Relaxed surfaces of BaSr3Ga2Nb2O12 (P42/mcm)

Miller indices refer to the conventional cell with roughly a = 7.9 Å, c = 8.0 Å. A slab's termination, or an adsorbate's site, needn't be the most stable one. Unless it was free, the lattice is the bulk crystal's, which may come from another functional.

A (100) slab (4 Ba, 8 Ga, 8 Nb, 48 O and 12 Sr atoms), relaxed in r2SCAN with the first 40 atoms held:
80
Lattice="7.9327 0 0 0 7.9368 0 0 0 29.6911" pbc="T T F"
O 3.966 0.008 11.812
O 1.984 2.014 11.832
Nb 3.966 2.012 11.835
O 5.949 2.014 11.832
O 0 3.962 11.844
O 3.966 3.974 11.844
Nb 0 5.925 11.835
O 1.983 5.923 11.832
O 5.95 5.923 11.832
O 0 7.929 11.812
Ga 0 1.99 11.856
Ga 3.966 5.946 11.856
Ba 1.983 0 13.846
Ba 5.95 0 13.846
O 3.966 2.034 13.838
Sr 1.983 3.968 13.846
Sr 5.95 3.968 13.846
O 0 5.903 13.838
O 0 2.034 13.854
O 3.966 5.903 13.854
Ga 3.966 1.99 15.837
O 0 3.974 15.849
O 3.966 3.962 15.849
Ga 0 5.946 15.837
O 0 0.008 15.881
Nb 0 2.012 15.858
O 1.983 2.014 15.861
O 5.95 2.014 15.861
O 1.984 5.923 15.861
Nb 3.966 5.925 15.858
O 5.949 5.923 15.861
O 3.966 7.929 15.881
Sr 1.983 0 17.815
Sr 5.95 0 17.815
O 0 2.003 17.821
O 3.966 2.003 17.809
Sr 1.983 3.968 17.815
Sr 5.95 3.968 17.815
O 0 5.934 17.809
O 3.966 5.934 17.821
O 0 0.009 7.919
O 1.973 1.981 7.905
O 5.96 1.981 7.905
O 0 3.955 7.894
O 3.966 3.982 7.894
O 1.994 5.955 7.905
O 5.939 5.955 7.905
O 3.966 7.927 7.919
Nb 0 1.985 7.99
Ga 3.966 1.985 7.978
Ga 0 5.952 7.978
Nb 3.966 5.952 7.99
Sr 1.983 0 9.765
Sr 5.95 0 9.765
Sr 1.983 3.968 9.76
Sr 5.95 3.968 9.76
O 0 1.994 9.859
O 3.966 2.006 9.872
O 0 5.931 9.872
O 3.966 5.943 9.859
O 3.966 0.005 19.794
O 1.987 1.995 19.776
Nb 3.966 1.991 19.786
O 5.945 1.995 19.776
O 0 3.973 19.754
O 3.966 3.964 19.754
Nb 0 5.946 19.786
O 1.979 5.942 19.776
O 5.954 5.942 19.776
O 0 7.932 19.794
Ga 0 1.992 19.867
Ga 3.966 5.945 19.867
Sr 1.983 3.968 21.544
Sr 5.95 3.968 21.544
Ba 1.983 0 21.767
Ba 5.95 0 21.767
O 0 2.062 21.807
O 3.966 2.054 21.771
O 0 5.883 21.771
O 3.966 5.875 21.807

A (001) slab (4 Ba, 8 Ga, 8 Nb, 48 O and 12 Sr atoms), relaxed in r2SCAN with the first 40 atoms held:
80
Lattice="7.9368 0 0 0 7.9368 0 0 0 29.6829" pbc="T T F"
Ba 0 0 11.867
Sr 3.968 0 11.867
O 2.014 2.014 11.866
O 5.923 2.014 11.868
Sr 0 3.968 11.867
Sr 3.968 3.968 11.867
O 2.014 5.923 11.868
O 5.923 5.923 11.866
O 5.903 0.008 13.85
Ga 1.99 1.99 13.85
O 3.962 2.003 13.85
Nb 5.925 2.012 13.85
O 7.929 2.034 13.85
O 2.003 3.962 13.85
O 5.934 3.974 13.85
O 0.008 5.903 13.85
Nb 2.012 5.925 13.85
O 3.974 5.934 13.85
Ga 5.946 5.946 13.85
O 2.034 7.929 13.85
Ba 0 0 15.833
Sr 3.968 0 15.833
O 2.014 2.014 15.834
O 5.923 2.014 15.833
Sr 0 3.968 15.833
Sr 3.968 3.968 15.833
O 2.014 5.923 15.833
O 5.923 5.923 15.834
O 2.034 0.008 17.817
O 0.008 2.034 17.817
Nb 2.012 2.012 17.817
O 3.974 2.003 17.817
Ga 5.946 1.99 17.817
O 2.003 3.974 17.817
O 5.934 3.962 17.817
Ga 1.99 5.946 17.817
O 3.962 5.934 17.817
Nb 5.925 5.925 17.817
O 7.929 5.903 17.817
O 5.903 7.929 17.817
Ba 0 0 7.873
O 2.027 2.027 7.893
O 5.916 2.021 7.862
O 2.021 5.916 7.862
O 5.91 5.91 7.893
Sr 3.968 0 8.123
Sr 0 3.968 8.123
Sr 3.968 3.968 8.083
Ga 5.946 1.991 9.797
Ga 1.991 5.946 9.797
O 2.022 0.01 9.86
O 0.01 2.022 9.86
Nb 2.001 2.001 9.866
O 3.969 1.992 9.892
O 1.992 3.969 9.892
O 5.945 3.968 9.892
O 3.968 5.945 9.892
Nb 5.935 5.935 9.866
O 7.926 5.914 9.86
O 5.914 7.926 9.86
O 2.014 2.014 19.799
O 5.925 2.012 19.827
O 2.012 5.925 19.827
O 5.923 5.923 19.799
Ba 0 0 19.864
Sr 3.968 0 19.923
Sr 0 3.968 19.923
Sr 3.968 3.968 19.926
Ga 1.985 1.985 21.706
Nb 5.939 1.998 21.708
Nb 1.998 5.939 21.708
Ga 5.952 5.952 21.706
O 5.926 0.018 21.798
O 3.975 1.993 21.792
O 7.919 2.011 21.798
O 1.993 3.975 21.792
O 5.944 3.962 21.792
O 0.018 5.926 21.798
O 3.962 5.944 21.792
O 2.011 7.919 21.798

A (111) slab (6 Ba, 12 Ga, 12 Nb, 72 O and 18 Sr atoms), relaxed in r2SCAN:
120
Lattice="11.2215 0 0 5.6079 9.7197 0 0 0 29.5446" pbc="T T F"
Ba 10.258 5.533 8.486
O 3.689 0.531 8.611
Ga 4.31 2.181 8.585
Ga 6.993 7.064 8.593
O 6.417 5.41 8.658
O 5.982 2.663 8.772
O 8.637 7.566 8.909
O 11.489 3.089 9.048
O 5.838 8.326 8.997
Sr 7.222 0.551 9.074
O 12.722 5.546 9.099
O 14.242 8.002 9.065
O 11.264 8.291 9.086
O 9.728 0.817 9.192
Sr 1.246 0.885 9.245
O 3.117 3.319 9.211
O 8.61 3.669 9.167
Sr 3.988 5.714 9.279
Nb 7.088 3.997 10.115
Nb 9.834 8.842 10.112
Nb 15.421 8.94 10.127
Nb 12.586 4.032 10.2
O 5.449 0.269 11.158
O 7.2 2.436 11.247
Sr 9.848 2.425 11.152
O 5.462 4.643 11.209
O 11.067 4.781 11.227
Ba 12.625 7.25 11.241
O 8.296 9.646 11.184
O 8.128 5.124 11.346
O 4.413 7.228 11.339
O 13.927 9.611 11.319
O 11.208 0.075 11.395
O 1.52 2.424 11.428
O 9.849 7.391 11.396
O 13.965 4.891 11.483
Sr 4.126 2.493 11.622
Sr 6.994 7.382 11.646
Ga 6.981 0.828 12.432
Ga 9.752 5.677 12.415
Ga 1.429 0.798 12.485
Ga 4.252 5.633 12.468
O 9.669 4.032 13.495
O 2.934 1.487 13.632
O 8.425 1.564 13.572
O 5.689 1.747 13.602
Sr 7 4.051 13.583
Sr 12.64 4.053 13.636
O 11.246 6.355 13.593
O 7.028 8.864 13.649
O 12.406 8.918 13.586
Ba 15.433 8.907 13.605
O 11.279 1.725 13.659
O 4.159 4.041 13.674
O 5.731 6.313 13.655
O 8.491 6.528 13.703
O 14.077 6.544 13.693
Sr 9.773 8.898 13.662
Nb 9.776 2.474 14.657
Nb 12.574 7.274 14.704
Nb 4.244 2.439 14.841
Nb 7.042 7.239 14.887
O 8.326 3.185 15.842
Ba 1.385 0.806 15.94
Sr 7.044 0.815 15.883
O 9.79 0.85 15.895
O 2.741 3.169 15.852
O 11.087 3.4 15.89
Sr 4.178 5.66 15.908
O 12.659 5.672 15.871
O 5.539 7.989 15.886
O 11.129 7.966 15.943
O 13.884 8.226 15.912
O 4.412 0.795 15.959
O 5.572 3.358 15.952
Sr 9.818 5.662 15.961
O 8.393 8.149 15.973
O 7.149 5.681 16.05
Ga 7.066 4.036 17.13
Ga 12.565 4.08 17.077
Ga 9.837 8.885 17.112
Ga 15.389 8.915 17.06
Sr 9.824 2.332 17.899
Sr 12.691 7.221 17.923
O 6.968 2.322 18.149
O 2.853 4.822 18.061
O 15.298 7.289 18.117
O 5.609 9.638 18.15
O 2.891 0.102 18.226
O 12.405 2.485 18.206
O 8.69 4.589 18.199
Ba 4.193 2.463 18.304
O 5.751 4.932 18.318
O 11.356 5.07 18.335
O 9.618 7.277 18.297
O 8.522 0.067 18.36
Sr 6.97 7.288 18.393
O 11.368 9.444 18.386
Nb 4.231 5.681 19.344
Nb 1.397 0.773 19.418
Nb 6.984 0.871 19.433
Nb 9.73 5.716 19.43
Sr 12.83 3.999 20.266
O 13.701 6.394 20.334
Sr 15.571 8.828 20.3
O 4.096 4.167 20.445
O 8.208 6.044 20.378
O 7.09 8.896 20.353
O 5.554 1.422 20.459
O 10.979 1.387 20.548
O 2.576 1.711 20.479
O 5.329 6.624 20.496
Sr 9.596 9.162 20.47
O 8.181 2.147 20.636
O 10.836 7.05 20.773
O 10.401 4.303 20.886
O 13.129 9.182 20.933
Ga 9.824 2.65 20.951
Ga 12.508 7.532 20.96
Ba 6.56 4.18 21.059

A (102) slab (6 Ba, 12 Ga, 12 Nb, 72 O and 18 Sr atoms), relaxed in r2SCAN with the first 48 atoms held:
120
Lattice="7.9368 0 0 0 17.7454 0 0 0 28.19" pbc="T T F"
O 5.903 3.539 12.325
O 2.034 3.553 12.317
Sr 0 7.983 12.321
Sr 3.968 7.983 12.321
O 2.034 12.412 12.325
O 5.903 12.426 12.317
Sr 0 16.855 12.321
Sr 3.968 16.855 12.321
Nb 5.925 1.747 13.22
O 7.929 1.727 13.23
Ga 1.99 1.766 13.211
O 3.962 1.755 13.216
O 2.014 6.234 13.194
O 5.923 6.235 13.195
O 0.008 10.599 13.23
Nb 2.012 10.619 13.22
O 3.974 10.627 13.216
Ga 5.946 10.638 13.211
O 2.014 15.107 13.195
O 5.923 15.107 13.194
O 2.003 0.002 14.092
Ba 0 4.433 14.095
Sr 3.968 4.433 14.095
O 2.003 8.864 14.098
O 5.934 8.874 14.092
Ba 0 13.305 14.095
Sr 3.968 13.305 14.095
O 5.934 17.736 14.098
O 2.014 2.631 14.996
O 5.923 2.631 14.995
Ga 1.99 7.1 14.979
O 3.962 7.111 14.974
Nb 5.925 7.119 14.97
O 7.929 7.139 14.96
O 2.014 11.503 14.995
O 5.923 11.504 14.996
O 0.008 16.012 14.96
Nb 2.012 15.992 14.97
O 3.974 15.983 14.974
Ga 5.946 15.972 14.979
Sr 0 0.883 15.869
Sr 3.968 0.883 15.869
O 2.034 5.312 15.873
O 5.903 5.326 15.865
Sr 0 9.756 15.869
Sr 3.968 9.756 15.869
O 2.034 14.199 15.865
O 5.903 14.185 15.873
O 2.011 16.463 8.046
O 6.006 10.432 8.714
O 1.996 1.677 8.763
Sr 3.796 14.986 9.03
Sr 0.208 15.128 9.049
Nb 2.115 0.005 9.396
O 4.156 17.719 9.433
O 7.762 17.67 9.481
O 0.13 8.946 9.633
O 3.839 8.995 9.553
O 2.042 13.336 9.632
O 5.87 13.414 9.645
Nb 5.847 8.945 9.72
O 2.051 4.35 9.759
Ga 1.963 8.729 9.889
Ga 5.966 17.639 9.875
Ba 0.017 11.593 10.264
Ba 0.141 2.671 10.396
O 5.93 7.124 10.517
Sr 3.938 11.641 10.543
O 5.9 15.931 10.504
O 2.004 16.001 10.649
Sr 3.739 2.681 10.652
O 2.044 7.164 10.747
Nb 2.011 5.32 11.289
O 2.033 0.868 11.371
O 5.89 0.955 11.376
O 4.046 5.231 11.422
O 7.882 5.27 11.391
O 5.887 9.762 11.41
O 2.055 9.886 11.376
Nb 5.932 14.143 11.43
Ga 1.991 14.186 11.425
O 7.919 14.236 11.414
Ga 5.951 5.448 11.502
O 3.966 14.2 11.475
O 3.971 3.538 16.715
Ga 1.986 12.29 16.688
O 0.017 3.502 16.776
Nb 2.004 3.596 16.76
Ga 5.946 3.552 16.765
O 5.882 7.852 16.814
O 2.05 7.977 16.78
O 0.055 12.468 16.799
O 3.891 12.507 16.768
O 2.046 16.784 16.814
O 5.904 16.87 16.819
Nb 5.926 12.418 16.901
O 5.893 10.574 17.443
O 5.933 1.737 17.541
Sr 4.198 15.057 17.539
Sr 3.999 6.097 17.647
O 2.037 1.807 17.686
O 2.006 10.615 17.673
Ba 7.796 15.068 17.794
Ba 7.919 6.145 17.926
Ga 1.971 0.099 18.315
Ga 5.973 9.009 18.301
O 5.886 13.388 18.431
O 2.067 4.324 18.545
Nb 2.09 8.793 18.47
O 5.895 4.402 18.558
O 4.097 8.743 18.637
O 7.807 8.792 18.557
O 0.175 0.068 18.709
O 3.781 0.019 18.757
Nb 5.821 17.733 18.794
Sr 7.729 2.61 19.141
Sr 4.141 2.752 19.16
O 5.941 16.061 19.427
O 1.931 7.306 19.476
O 5.925 1.275 20.144
